Relaxed point defects in Bi2TeO5 (Aem2)

Each is one defect in a periodic cell, named by the atoms that it adds and removes. Nearby atoms may have rearranged, and its site needn't be the most stable one. Unless it was free, the lattice is the bulk crystal's, which may come from another functional.

Bi in place of one O atom (Bi25O59Te12, charge +1), loosely relaxed in r2SCAN+rVV10:
96
Lattice="-11.541 0 0 0 8.2212 8.2459 0 8.2212 -8.2459" pbc="T T T"
O -2.865 7.597 -7.502
O -11.485 8.16 -6.916
Bi -1.224 6.741 -5.772
Te -7.312 6.76 -5.806
Bi -10.283 9.524 -5.695
Te -3.815 9.326 -5.496
O -2.025 9.837 -5.466
O -8.768 7.476 -4.86
O -11.407 5.552 -4.51
O -6.481 5.818 -4.389
O -11.459 10.945 -4.403
O -11.415 8.243 -4.174
O -3.45 5.608 -4.106
O -4.536 10.414 -4.134
O -8.133 10.886 -4.045
O -9.186 4.421 -3.665
O -2.294 12.553 -3.561
Bi -7.25 4.151 -2.95
Bi -10.173 6.69 -3.039
Te -4.297 6.889 -3.041
Te -7.272 9.587 -3.002
Bi -1.096 9.594 -2.962
Bi -4.247 12.349 -2.871
Bi -1.353 4.068 -2.83
Bi -10.163 12.351 -2.831
O -2.702 7.515 -2.298
O -8.745 8.927 -2.067
O -5.119 2.407 -1.826
O -0.18 2.654 -1.689
O -0.12 5.504 -1.712
O -6.524 10.699 -1.676
O -11.354 10.869 -1.716
O -11.442 13.754 -1.711
O -6.648 14.114 -1.664
O -4.957 5.819 -1.638
O -8.273 2.556 -1.54
O -0.02 8.229 -1.42
O -8.171 5.653 -1.309
O -3.343 10.924 -1.289
O -3.365 13.894 -1.265
Te -7.23 1.116 -0.902
O -2.433 3.917 -0.853
O -9.199 12.409 -0.812
Bi -1.272 6.85 -0.262
Te -7.327 7.007 -0.335
Te -4.244 9.573 -0.336
Bi -10.263 15.009 -0.269
Te -4.309 15.173 -0.261
Bi -1.252 1.384 -0.192
Bi -4.375 4.119 -0.235
Bi -10.298 9.583 -0.187
Bi -10.229 4.141 -0.113
Bi -7.254 12.322 -0.13
Bi -1.359 12.315 -0.104
O -8.5 0.531 0.447
O -2.727 8.93 0.54
O -8.821 7.565 0.62
O -11.32 2.644 1.043
O -11.472 5.537 0.998
O -6.51 5.979 1.038
O -0.203 10.857 1.04
O -0.132 13.746 1.035
O -5.07 14.036 1.039
O -4.969 10.598 1.058
O -4.317 2.274 1.322
O -0.062 8.18 1.292
O -8.182 10.734 1.333
O -3.438 5.478 1.385
O -8.259 13.607 1.584
Bi -6.579 1.725 1.67
O -9.174 4.557 1.846
O -2.383 12.557 1.855
Te -4.229 6.867 2.384
Bi -10.288 6.756 2.475
Te -7.293 9.536 2.468
Bi -1.291 9.536 2.53
Bi -7.256 4.531 2.641
Bi -10.241 12.274 2.628
Bi -4.327 12.371 2.56
Bi -1.284 4.01 2.7
O -2.663 7.386 3.261
O -8.797 8.965 3.402
O -6.605 10.737 3.747
O -0.092 5.512 3.777
O -5.028 5.852 3.758
O -11.482 10.901 3.825
O -0.089 8.2 4.064
O -8.316 5.69 4.225
O -3.345 10.848 4.152
Te -4.25 9.536 5.138
Bi -1.332 6.704 5.214
Te -7.369 6.975 5.229
Bi -10.385 9.529 5.273
O -8.978 7.489 6.045
O -2.81 8.935 6.148
O -0.023 8.219 6.874

Bi in place of one O atom (Bi25O59Te12, charge +3), loosely relaxed in r2SCAN+rVV10:
96
Lattice="-11.541 0 0 0 8.2212 8.2459 0 8.2212 -8.2459" pbc="T T T"
O -2.889 7.542 -7.543
O -0.227 8.208 -6.903
Bi -7.856 9.941 -6.184
Te -7.094 6.824 -5.898
Bi -1.441 6.599 -5.781
Te -4.18 9.553 -5.717
Bi -10.748 9.516 -5.613
O -8.49 7.707 -4.955
O -2.862 8.798 -4.649
O -11.446 5.516 -4.499
O -6.307 5.866 -4.5
O -4.996 10.747 -4.491
O -0.441 10.829 -4.472
O -3.344 5.596 -4.067
O -0.06 8.18 -4.102
O -8.135 10.73 -3.919
O -9.116 4.553 -3.706
O -2.438 12.67 -3.666
Bi -10.17 6.661 -3.054
Bi -7.188 4.251 -2.959
Te -4.141 6.887 -2.973
Bi -1.265 4.071 -2.872
Te -7.161 9.488 -2.885
Bi -4.327 12.401 -2.863
Bi -1.279 9.437 -2.794
Bi -10.199 12.322 -2.807
O -2.545 7.334 -2.105
O -8.567 8.74 -1.902
O -5.075 2.443 -1.824
O -11.301 10.802 -1.757
O -6.633 14.087 -1.771
O -0.145 2.625 -1.686
O -8.134 2.652 -1.653
O -11.515 5.454 -1.716
O -11.499 13.675 -1.704
O -4.917 5.771 -1.645
O -6.489 10.669 -1.593
O -3.417 10.878 -1.452
O -11.48 8.141 -1.36
O -8.225 5.68 -1.254
O -3.398 13.867 -1.301
O -2.306 4.223 -0.866
O -9.202 12.56 -0.866
Te -7.067 1.316 -0.822
Te -7.356 7.054 -0.329
Te -4.215 9.594 -0.315
Bi -10.291 14.934 -0.317
Te -4.337 15.135 -0.29
Bi -1.33 1.323 -0.243
Bi -4.243 4.165 -0.223
Bi -1.145 6.709 -0.221
Bi -10.266 9.541 -0.168
Bi -10.184 3.995 -0.141
Bi -1.324 12.276 -0.104
Bi -7.244 12.37 -0.148
O -8.65 0.726 0.246
O -2.62 9.059 0.492
O -8.773 7.606 0.729
O -11.161 5.51 1.05
O -4.903 10.685 1.044
O -0.144 13.741 0.997
O -5.094 13.969 1.004
O -11.485 2.682 1.062
O -6.472 6.032 1.056
O -0.136 10.874 1.051
O -3.453 5.657 1.342
O -8.18 10.825 1.337
O -11.521 8.204 1.378
O -3.201 2.574 1.527
O -8.154 13.753 1.515
O -8.589 3.701 1.608
O -2.366 12.606 1.862
Te -4.22 7.061 2.322
Te -7.3 9.62 2.475
Bi -1.239 9.579 2.546
Bi -1.411 4.185 2.618
Bi -6.774 4.614 2.627
Bi -10.276 6.897 2.613
Bi -10.204 12.307 2.629
Bi -4.316 12.358 2.602
O -2.687 7.502 3.277
O -8.823 9.057 3.395
O -5.105 6.02 3.651
O -6.592 10.822 3.743
O -0.116 5.535 3.779
O -11.344 10.878 3.836
O -8.051 5.648 3.947
O -0.061 8.207 4.082
O -3.307 10.829 4.152
Te -4.283 9.542 5.104
Bi -1.367 6.704 5.229
Te -7.403 6.987 5.188
Bi -10.337 9.483 5.327
O -9.151 7.147 5.812
O -2.897 8.854 6.137
O -0.069 8.144 6.847

Bi in place of one O atom (Bi25O59Te12, charge +5), loosely relaxed in r2SCAN+rVV10:
96
Lattice="-11.541 0 0 0 8.2212 8.2459 0 8.2212 -8.2459" pbc="T T T"
O -2.919 7.515 -7.415
Bi -1.677 6.152 -5.786
Te -7.25 6.934 -5.779
Bi -1.121 9.2 -5.776
Bi -9.563 9.989 -5.823
Te -4.43 9.61 -5.696
O -8.719 7.64 -4.843
O -2.996 8.925 -4.594
O -11.512 5.455 -4.515
O -6.493 5.817 -4.45
O -0.654 10.808 -4.507
O -5.052 10.876 -4.477
O -8.023 10.739 -4.207
O -3.421 5.603 -4.133
O -0.211 8.23 -4.05
O -9.202 4.422 -3.644
O -2.439 12.803 -3.572
Bi -10.285 6.749 -3.093
Te -4.216 6.854 -2.96
Bi -1.285 4.101 -2.923
Bi -7.26 4.219 -2.91
Te -7.259 9.527 -2.949
Bi -10.187 12.32 -2.832
Bi -4.37 12.521 -2.821
Bi -1.302 9.447 -2.58
O -2.638 7.305 -2.073
O -8.847 9.001 -2.136
O -0.07 2.697 -1.807
O -5.068 2.314 -1.724
O -0.123 5.505 -1.721
O -4.939 5.651 -1.701
O -6.649 10.757 -1.676
O -11.344 10.866 -1.691
O -11.439 13.697 -1.73
O -6.491 14.08 -1.719
O -3.445 10.925 -1.392
O -8.108 2.677 -1.263
O -8.255 5.667 -1.335
O -11.479 8.163 -1.314
O -3.376 13.944 -1.275
O -2.35 3.758 -0.939
O -9.171 12.751 -0.918
Bi -1.427 1.558 -0.621
Bi -10.184 14.861 -0.372
Te -7.103 1.399 -0.346
Te -7.325 6.929 -0.299
Te -4.229 9.607 -0.303
Bi -10.211 4.033 -0.166
Bi -4.304 4.033 -0.211
Bi -1.159 6.755 -0.152
Bi -1.295 12.246 -0.211
Te -4.35 15.164 -0.233
Bi -10.203 9.541 -0.142
Bi -7.218 12.45 -0.125
O -2.614 9.092 0.479
O -8.806 7.574 0.636
O -8.528 0.797 0.779
O -0.22 13.79 0.942
O -11.272 2.406 0.967
O -6.237 2.431 0.984
O -6.586 5.832 1.04
O -0.167 10.877 1.037
O -5.172 13.97 0.971
O -11.26 5.501 1.058
O -4.976 10.667 1.06
O -3.489 5.541 1.345
O -11.483 8.2 1.374
O -8.195 10.872 1.42
O -8.207 13.897 1.448
O -3.206 2.433 1.564
O -8.95 3.741 1.789
O -2.481 12.488 1.856
Te -4.224 6.92 2.386
Te -7.286 9.576 2.439
Bi -1.22 9.561 2.533
Bi -6.988 4.199 2.606
Bi -10.218 6.853 2.579
Bi -10.166 12.283 2.647
Bi -4.526 12.304 2.608
Bi -1.505 4.367 2.75
O -2.579 7.314 3.192
O -8.783 8.937 3.363
O -5.077 5.925 3.747
O -6.555 10.694 3.78
O -11.333 10.84 3.784
O -0.043 5.504 3.852
O -8.095 5.512 4.133
O -11.5 8.168 4.069
O -3.494 10.896 4.089
Te -4.323 9.56 5.095
Te -7.308 6.878 5.167
Bi -1.317 6.789 5.262
Bi -10.242 9.475 5.278
O -2.705 9.02 5.898
O -8.925 7.33 6.017
O -11.537 8.213 6.853

Bi in place of one O atom (Bi25O59Te12, charge -1), loosely relaxed in r2SCAN+rVV10:
96
Lattice="-11.541 0 0 0 8.2212 8.2459 0 8.2212 -8.2459" pbc="T T T"
O -2.854 7.617 -7.478
O -11.511 8.191 -6.868
Bi -6.614 9.977 -6.444
Te -7.329 6.743 -5.861
Bi -10.217 9.556 -5.755
Bi -1.224 6.915 -5.643
Te -3.829 9.494 -5.628
O -1.99 9.746 -5.142
O -8.88 7.381 -5.021
O -11.437 5.586 -4.465
O -6.542 5.869 -4.384
O -11.391 10.971 -4.317
O -3.448 5.548 -4.235
O -11.379 8.256 -4.159
O -4.568 10.596 -4.246
O -8.091 11.094 -3.817
O -9.159 4.398 -3.673
O -2.303 12.547 -3.518
Te -4.244 6.856 -3.143
Bi -10.169 6.72 -3.006
Te -7.244 9.622 -3.039
Bi -7.236 4.16 -2.919
Bi -1.099 9.564 -2.935
Bi -4.267 12.367 -2.882
Bi -1.355 4.094 -2.848
Bi -10.175 12.349 -2.807
O -2.598 7.421 -2.45
O -8.706 8.896 -2.122
O -5.189 2.332 -1.674
O -0.209 2.64 -1.721
O -0.099 5.484 -1.708
O -4.875 5.788 -1.738
O -11.359 10.872 -1.674
O -6.406 10.532 -1.609
O -11.533 13.684 -1.64
O -6.845 14.001 -1.584
O -8.297 2.719 -1.491
O -11.45 8.183 -1.425
O -8.194 5.692 -1.291
O -3.418 10.924 -1.298
O -3.34 13.917 -1.247
O -2.431 3.815 -0.916
O -9.16 11.934 -0.785
Te -7.556 1.156 -0.714
Te -7.238 7.005 -0.357
Te -4.256 9.522 -0.371
Bi -1.382 1.49 -0.238
Bi -1.216 6.9 -0.247
Bi -10.179 9.692 -0.227
Bi -10.425 15.084 -0.209
Te -4.293 15.15 -0.201
Bi -4.349 4.033 -0.141
Bi -10.233 4.143 -0.09
Bi -7.235 12.2 -0.092
Bi -1.383 12.28 -0.086
O -9.204 0.703 0.13
O -2.689 8.971 0.501
O -8.602 7.63 0.736
O -6.386 5.895 0.925
O -11.474 5.564 0.996
O -5.066 10.455 1.042
O -0.095 10.888 1.044
O -11.386 2.694 1.101
O -0.352 13.784 1.117
O -4.958 13.942 1.082
O -3.37 2.511 1.244
O -0.086 8.196 1.302
O -3.357 5.503 1.411
O -8.19 10.696 1.503
O -8.233 13.571 1.484
O -9.157 4.572 1.819
O -2.43 11.996 1.881
Te -4.203 6.883 2.373
Bi -10.327 6.786 2.502
Bi -1.312 9.63 2.48
Bi -7.224 4.569 2.619
Te -7.278 9.459 2.567
Bi -4.352 12.209 2.589
Bi -10.261 12.333 2.649
Bi -1.287 3.942 2.741
O -2.703 7.475 3.304
O -8.734 8.875 3.565
O -5.008 5.871 3.745
O -0.092 5.524 3.787
O -6.562 10.672 3.838
O -11.441 10.906 3.822
O -0.097 8.205 4.078
O -8.343 5.761 4.168
O -3.432 10.805 4.276
Bi -1.342 6.696 5.237
Te -7.488 6.953 5.335
Bi -10.423 9.488 5.312
Te -4.347 9.498 5.259
O -9.173 7.332 6.044
O -2.889 8.892 6.253
O -0.149 8.174 6.857

Bi in place of one O atom (Bi25O59Te12, charge -3), loosely relaxed in r2SCAN+rVV10:
96
Lattice="-11.541 0 0 0 8.2212 8.2459 0 8.2212 -8.2459" pbc="T T T"
O -0.078 8.164 -6.898
Bi -6.696 9.868 -6.389
Te -7.331 6.751 -5.923
Bi -1.358 6.647 -5.751
Bi -10.319 9.497 -5.732
Te -3.856 9.542 -5.705
O -8.951 7.384 -5.157
O -2.044 9.88 -5.155
O -11.498 5.511 -4.486
O -6.443 5.978 -4.44
O -4.639 10.629 -4.34
O -11.371 10.947 -4.314
O -11.453 8.223 -4.205
O -3.462 5.572 -4.05
O -8.976 4.844 -4.033
O -7.947 11.124 -3.829
O -2.279 12.488 -3.491
Bi -10.134 6.717 -3.133
Te -4.325 6.954 -3.112
Te -7.215 9.596 -3.036
Bi -7.401 4.111 -2.872
Bi -1.122 9.539 -2.942
Bi -4.249 12.324 -2.87
Bi -1.292 4.074 -2.823
Bi -10.132 12.341 -2.789
O -2.73 7.561 -2.328
O -8.776 8.948 -2.225
O -8.987 3.017 -2.072
O -4.866 2.666 -1.845
O -11.529 5.435 -1.738
O -5.038 5.985 -1.675
O -11.391 10.887 -1.677
O -6.769 13.75 -1.714
O -0.259 2.585 -1.635
O -6.408 10.447 -1.552
O -11.473 13.642 -1.588
O -11.494 8.182 -1.432
O -3.35 10.801 -1.306
O -3.381 13.858 -1.288
O -8.266 5.71 -1.245
O -2.384 4.386 -0.909
O -9.156 11.911 -0.771
Te -7.519 0.969 -0.668
Te -7.273 7.026 -0.355
Bi -1.198 6.767 -0.271
Te -4.218 9.489 -0.275
Te -4.343 15.129 -0.303
O -9.437 0.981 -0.184
Bi -1.345 1.304 -0.151
Bi -4.32 4.195 -0.203
Bi -10.241 9.634 -0.23
Bi -10.345 15.125 -0.194
Bi -10.195 3.998 -0.118
Bi -7.224 12.155 -0.082
Bi -1.317 12.288 -0.144
O -2.7 8.889 0.629
O -2.879 15.776 0.664
O -8.622 7.652 0.763
O -6.381 5.951 0.926
O -11.426 5.53 1.002
O -0.148 10.864 1.031
O -5.055 13.992 1.008
O -3.43 2.537 1.13
O -4.926 10.575 1.089
O -0.196 13.755 1.059
O -11.475 2.657 1.151
O -0.008 8.169 1.314
O -3.363 5.595 1.459
O -8.229 10.647 1.542
O -8.217 13.506 1.465
O -9.074 4.537 1.818
O -2.401 12.66 1.891
Bi -10.249 6.703 2.499
Te -4.189 6.939 2.463
Bi -7.134 4.51 2.594
Te -7.261 9.469 2.619
Bi -1.175 9.48 2.594
Bi -10.21 12.321 2.57
Bi -4.333 12.358 2.608
Bi -1.272 3.921 2.748
O -2.657 7.524 3.344
O -8.658 8.862 3.681
O -0.016 5.463 3.837
O -6.547 10.745 3.816
O -4.913 5.906 3.862
O -11.257 10.861 3.876
O -8.207 5.79 4.046
O -3.325 10.762 4.031
O -0.084 8.145 4.058
Bi -1.277 6.689 5.241
Te -4.269 9.613 5.182
Te -7.463 6.875 5.402
Bi -10.304 9.535 5.438
O -9.239 7.019 5.985
O -2.82 8.946 6.143
O -0.233 8.043 6.903

Bi in place of one O atom (Bi25O59Te12, charge +2, atomic moments summing to 0.8 μB), loosely relaxed in r2SCAN+rVV10:
96
Lattice="-11.541 0 0 0 8.2212 8.2459 0 8.2212 -8.2459" pbc="T T T"
O -2.884 7.584 -7.521
O -0.177 8.171 -6.91
Bi -7.915 9.968 -6.281
Te -7.153 6.843 -5.868
Bi -1.429 6.605 -5.779
Te -4.211 9.57 -5.656
Bi -10.777 9.491 -5.532
O -8.578 7.643 -4.914
O -2.881 8.769 -4.627
O -11.446 5.498 -4.502
O -6.34 5.873 -4.486
O -4.901 10.772 -4.367
O -0.527 10.838 -4.42
O -3.351 5.606 -4.067
O -0.166 8.096 -4.043
O -8.168 10.731 -3.965
O -9.136 4.526 -3.684
O -2.461 12.745 -3.664
Bi -10.19 6.655 -3.053
Bi -7.202 4.231 -2.952
Te -4.167 6.885 -2.971
Bi -1.273 4.062 -2.86
Te -7.186 9.501 -2.933
Bi -1.329 9.416 -2.764
Bi -10.212 12.309 -2.81
Bi -4.345 12.449 -2.846
O -2.595 7.337 -2.064
O -4.996 2.537 -1.89
O -8.583 8.75 -1.933
O -11.304 10.785 -1.752
O -6.635 14.116 -1.76
O -8.132 2.588 -1.69
O -0.146 2.622 -1.679
O -11.534 5.449 -1.705
O -4.934 5.752 -1.653
O -11.506 13.672 -1.706
O -6.514 10.677 -1.631
O -3.437 10.921 -1.43
O -11.494 8.142 -1.337
O -3.362 13.909 -1.275
O -8.212 5.67 -1.244
Te -7.006 1.253 -0.905
O -9.199 12.529 -0.879
O -2.307 4.203 -0.846
Te -7.332 7.051 -0.339
Te -4.228 9.615 -0.315
Bi -10.276 14.949 -0.316
Te -4.323 15.166 -0.27
Bi -1.299 1.327 -0.211
Bi -4.249 4.154 -0.221
Bi -1.142 6.707 -0.199
Bi -10.256 9.539 -0.178
Bi -7.241 12.383 -0.165
Bi -10.174 4.01 -0.136
Bi -1.311 12.274 -0.104
O -8.513 0.495 0.102
O -2.626 9.091 0.487
O -8.735 7.606 0.737
O -11.15 5.521 1.043
O -6.419 6.051 1.04
O -4.932 10.695 1.044
O -0.124 13.716 1.01
O -5.083 13.996 1.011
O -11.44 2.675 1.087
O -0.117 10.87 1.056
O -3.447 5.669 1.343
O -8.162 10.819 1.304
O -11.513 8.193 1.382
O -8.16 13.742 1.517
O -3.233 2.578 1.565
O -8.55 3.816 1.552
O -2.375 12.598 1.85
Te -4.217 7.069 2.326
Te -7.301 9.617 2.46
Bi -1.229 9.576 2.549
Bi -1.437 4.177 2.641
Bi -6.761 4.588 2.601
Bi -10.265 6.894 2.619
Bi -10.204 12.3 2.627
Bi -4.321 12.371 2.593
O -2.676 7.513 3.276
O -8.841 9.086 3.37
O -5.084 6.032 3.659
O -6.59 10.823 3.723
O -0.119 5.541 3.77
O -11.363 10.885 3.847
O -8.045 5.578 3.974
O -0.048 8.206 4.076
O -3.271 10.818 4.082
Te -4.243 9.569 5.088
Bi -1.369 6.708 5.228
Te -7.402 6.978 5.16
Bi -10.33 9.49 5.332
O -9.156 7.143 5.78
O -2.849 8.905 6.126
O -0.05 8.16 6.854

Bi in place of one O atom (Bi25O59Te12, charge +4, atomic moments summing to 0.7 μB), loosely relaxed in r2SCAN+rVV10:
96
Lattice="-11.541 0 0 0 8.2212 8.2459 0 8.2212 -8.2459" pbc="T T T"
O -2.895 7.548 -7.538
O -0.228 8.215 -6.92
Bi -7.874 9.932 -6.035
Te -7.056 6.832 -5.923
Bi -1.448 6.6 -5.78
Te -4.173 9.557 -5.723
Bi -10.771 9.526 -5.639
O -8.437 7.777 -4.988
O -2.867 8.792 -4.65
O -11.455 5.52 -4.492
O -6.321 5.871 -4.496
O -5.009 10.735 -4.491
O -0.428 10.834 -4.481
O -3.333 5.615 -4.087
O -0.045 8.193 -4.121
O -8.14 10.688 -3.883
O -9.106 4.569 -3.727
O -2.44 12.674 -3.669
Bi -7.173 4.28 -3.006
Bi -10.178 6.658 -3.05
Te -4.128 6.894 -2.979
Bi -1.265 4.076 -2.878
Bi -4.324 12.395 -2.857
Bi -1.273 9.437 -2.8
Te -7.139 9.462 -2.834
Bi -10.213 12.325 -2.798
O -2.532 7.333 -2.109
O -8.56 8.717 -1.879
O -5.126 2.375 -1.786
O -11.311 10.805 -1.752
O -6.634 14.079 -1.77
O -8.141 2.576 -1.708
O -0.134 2.637 -1.681
O -11.498 5.449 -1.709
O -4.907 5.757 -1.668
O -11.507 13.683 -1.705
O -6.497 10.674 -1.565
O -3.408 10.875 -1.457
O -11.476 8.138 -1.373
O -8.223 5.659 -1.259
O -3.397 13.859 -1.292
Te -7.118 1.277 -0.857
O -2.298 4.22 -0.864
O -9.215 12.575 -0.856
Bi -1.345 1.331 -0.26
Te -7.362 7.042 -0.337
Te -4.205 9.594 -0.314
Bi -10.31 14.938 -0.321
Te -4.336 15.132 -0.288
Bi -4.232 4.183 -0.222
Bi -1.145 6.717 -0.224
Bi -10.271 9.539 -0.164
Bi -10.189 4.001 -0.139
Bi -1.328 12.275 -0.106
Bi -7.261 12.376 -0.132
O -8.614 0.754 0.269
O -2.605 9.054 0.482
O -8.771 7.59 0.732
O -11.164 5.505 1.048
O -6.457 6.023 1.038
O -4.885 10.684 1.05
O -0.136 10.875 1.05
O -0.142 13.746 0.994
O -5.098 13.967 1.01
O -11.495 2.689 1.058
O -3.458 5.659 1.347
O -11.525 8.204 1.373
O -8.207 10.831 1.354
O -3.19 2.585 1.538
O -8.159 13.788 1.516
O -8.575 3.676 1.632
O -2.354 12.603 1.869
Te -4.227 7.074 2.315
Te -7.297 9.626 2.47
Bi -1.249 9.582 2.533
Bi -1.414 4.195 2.615
Bi -6.746 4.618 2.605
Bi -10.278 6.895 2.61
Bi -10.216 12.316 2.615
Bi -4.304 12.352 2.601
O -2.698 7.513 3.276
O -8.784 9.023 3.421
O -5.125 6.046 3.648
O -6.586 10.836 3.732
O -0.114 5.535 3.783
O -11.349 10.883 3.827
O -8.041 5.641 3.934
O -0.074 8.205 4.067
O -3.32 10.859 4.206
Te -4.288 9.535 5.109
Bi -1.381 6.704 5.222
Te -7.397 6.959 5.172
Bi -10.361 9.482 5.307
O -9.129 7.165 5.822
O -2.903 8.847 6.142
O -0.083 8.147 6.834

Bi in place of one O atom (Bi25O59Te12, charge -2, atomic moments summing to 0.6 μB), loosely relaxed in r2SCAN+rVV10:
96
Lattice="-11.541 0 0 0 8.2212 8.2459 0 8.2212 -8.2459" pbc="T T T"
O -2.85 7.582 -7.575
O -0.053 8.177 -6.918
Bi -6.708 9.805 -6.472
Te -7.353 6.725 -5.932
Bi -1.332 6.659 -5.759
Bi -10.303 9.496 -5.717
Te -3.877 9.553 -5.692
O -8.951 7.33 -5.125
O -2.064 9.885 -5.136
O -11.485 5.513 -4.481
O -6.493 5.944 -4.433
O -4.65 10.673 -4.348
O -11.384 10.946 -4.316
O -11.441 8.218 -4.195
O -3.459 5.599 -4.065
O -9.09 4.622 -3.81
O -8.049 11.09 -3.834
O -2.293 12.532 -3.492
Bi -10.154 6.693 -3.09
Te -4.309 6.96 -3.09
Te -7.229 9.596 -3.052
Bi -7.238 4.205 -2.939
Bi -1.119 9.535 -2.938
Bi -4.263 12.34 -2.86
Bi -1.319 4.081 -2.817
Bi -10.145 12.338 -2.81
O -2.719 7.548 -2.293
O -8.741 8.914 -2.18
O -4.944 2.636 -1.86
O -8.511 2.71 -1.94
O -0.232 2.609 -1.654
O -0.024 5.457 -1.733
O -5.034 5.953 -1.682
O -11.385 10.883 -1.678
O -6.4 10.508 -1.616
O -11.482 13.664 -1.594
O -6.831 13.922 -1.607
O -11.487 8.178 -1.423
O -8.2 5.654 -1.257
O -3.343 10.82 -1.346
O -3.383 13.893 -1.28
O -2.395 4.316 -0.894
Te -7.581 1.289 -0.841
O -9.155 11.921 -0.798
Bi -1.201 6.789 -0.268
Te -7.27 6.988 -0.321
Te -4.205 9.51 -0.307
Te -4.33 15.168 -0.28
Bi -1.334 1.336 -0.161
Bi -4.327 4.162 -0.181
Bi -10.219 9.637 -0.238
Bi -10.345 15.131 -0.218
O -9.378 1.011 -0.147
Bi -7.229 12.173 -0.111
Bi -1.298 12.295 -0.139
Bi -10.197 4.027 -0.05
O -2.668 8.92 0.569
O -8.684 7.585 0.73
O -11.393 5.527 0.983
O -6.411 5.917 0.987
O -0.131 10.866 1.039
O -5.033 14.023 1.033
O -3.416 2.52 1.128
O -4.9 10.597 1.063
O -0.161 13.757 1.057
O -11.451 2.682 1.159
O -0.019 8.15 1.328
O -3.381 5.557 1.471
O -8.216 10.635 1.488
O -8.233 13.467 1.497
O -9.108 4.49 1.859
O -2.367 12.656 1.894
Bi -10.252 6.709 2.503
Te -4.215 6.915 2.453
Bi -7.158 4.436 2.642
Te -7.244 9.483 2.587
Bi -1.214 9.493 2.552
Bi -10.225 12.299 2.612
Bi -4.307 12.366 2.583
Bi -1.298 3.912 2.752
O -2.683 7.506 3.341
O -8.646 8.863 3.641
O -0.053 5.48 3.818
O -6.522 10.769 3.766
O -11.342 10.85 3.849
O -4.961 5.901 3.852
O -8.23 5.739 4.102
O -0.106 8.16 4.069
O -3.316 10.786 4.054
Bi -1.324 6.656 5.234
Te -4.266 9.608 5.17
Te -7.481 6.93 5.355
Bi -10.405 9.467 5.373
O -9.245 7.154 5.951
O -2.827 8.972 6.165
O -0.201 8.088 6.867

Bi in place of one Te atom (Bi25O60Te11, charge +1), loosely relaxed in r2SCAN+rVV10:
96
Lattice="-11.541 0 0 0 8.2212 8.2459 0 8.2212 -8.2459" pbc="T T T"
O -11.525 8.183 -6.924
Bi -1.294 6.726 -5.779
Te -7.327 6.876 -5.789
Te -4.206 9.6 -5.822
Bi -10.288 9.538 -5.709
O -2.68 8.999 -4.929
O -8.741 7.618 -4.8
O -11.373 5.532 -4.505
O -6.615 5.741 -4.463
O -4.99 10.627 -4.455
O -0.002 10.96 -4.411
O -11.531 8.273 -4.171
O -3.389 5.665 -4.076
O -8.67 11.131 -3.965
O -9.172 3.8 -3.666
O -2.312 12.072 -3.606
Bi -7.371 9.619 -3.113
Te -4.281 6.943 -3.036
Bi -1.304 9.676 -3.009
Bi -7.241 4.044 -2.926
Bi -1.327 4.126 -2.867
Bi -10.289 6.935 -2.939
Bi -10.186 12.292 -2.917
Bi -4.272 12.258 -2.912
O -2.777 7.583 -2.14
O -8.82 8.715 -1.934
O -11.317 10.89 -1.803
O -11.201 13.771 -1.792
O -4.9 2.386 -1.703
O -0.162 2.659 -1.728
O -0.137 5.558 -1.716
O -5.037 5.855 -1.698
O -6.486 13.993 -1.738
O -6.4 10.694 -1.579
O -8.226 5.571 -1.351
O -0.028 8.224 -1.415
O -3.348 13.83 -1.367
O -8.176 2.602 -1.301
O -3.311 10.769 -1.265
O -9.067 12.209 -1.097
O -2.387 4.333 -0.925
Bi -1.342 6.796 -0.259
Te -7.361 6.883 -0.329
Te -4.317 9.547 -0.252
Te -4.238 15.112 -0.331
Bi -1.252 1.334 -0.236
Te -7.314 1.35 -0.213
Bi -4.315 4.175 -0.199
Bi -10.255 9.543 -0.244
Bi -7.142 12.259 -0.23
Bi -10.215 15.087 -0.181
Bi -10.297 4.13 -0.136
Bi -1.368 12.325 -0.104
O -8.846 0.721 0.638
O -8.878 7.461 0.602
O -2.718 15.717 0.584
O -2.889 8.852 0.748
O -11.5 5.538 1.043
O -0.258 10.848 0.993
O -0.122 13.775 0.955
O -5.017 14.041 1.009
O -11.435 2.675 1.083
O -6.592 5.812 1.058
O -5.008 10.727 1.053
O -6.714 2.503 1.178
O -3.389 5.639 1.326
O 0.001 8.183 1.316
O -3.339 2.694 1.404
O -8.136 10.832 1.401
O -8.332 13.872 1.471
O -9.213 4.463 1.791
O -2.39 12.615 1.825
Bi -10.207 6.77 2.442
Te -7.264 9.544 2.449
Bi -7.32 4.219 2.547
Te -4.191 6.863 2.492
Bi -1.252 9.492 2.515
Bi -10.222 12.295 2.611
Bi -4.327 12.397 2.572
Bi -1.272 4.085 2.662
O -2.588 7.301 3.346
O -8.787 8.932 3.349
O -11.416 10.843 3.734
O -4.924 5.675 3.758
O -6.503 10.592 3.82
O -11.44 5.358 3.891
O -11.496 8.181 4.087
O -3.353 10.855 4.117
O -8.469 5.609 4.388
Te -7.318 6.865 5.234
Te -4.184 9.546 5.171
Bi -10.209 9.719 5.189
Bi -1.15 6.865 5.304
O -2.62 8.941 6.014
O -8.566 7.717 6.319
O -0.015 8.158 6.865
